Relaxed surfaces of Tb5As7Fe12 (P4/mmm)

Miller indices refer to the conventional cell with roughly a = 4.1 Å, c = 25.7 Å. A slab's termination, or an adsorbate's site, needn't be the most stable one. Unless it was free, the lattice is the bulk crystal's, which may come from another functional.

A (001) slab (7 As, 12 Fe and 5 Tb atoms, net moment 31.7 μB), relaxed in r2SCAN with the first 14 atoms held:
24
Lattice="4.0885 0 0 0 4.0885 0 0 0 38.3664" pbc="T T F"
Fe 2.044 0 11.998
Fe 0 2.044 11.998
Fe 0 0 13.415
Fe 2.044 2.044 13.411
Fe 2.044 0 14.816
Fe 0 2.044 14.816
As 0 0 16.101
Fe 2.044 2.044 16.307
As 2.044 2.044 18.89
Tb 0 0 19
As 0 0 21.869
Tb 2.044 2.044 21.858
Tb 0 0 24.783
As 2.044 2.044 24.783
As 0 0 7.791
Fe 2.044 2.044 7.868
Fe 2.044 0 9.187
Fe 0 2.044 9.187
Fe 0 0 10.579
Fe 2.044 2.044 10.602
As 0 0 27.694
Tb 2.044 2.044 27.714
Tb 0 0 30.521
As 2.044 2.044 30.681
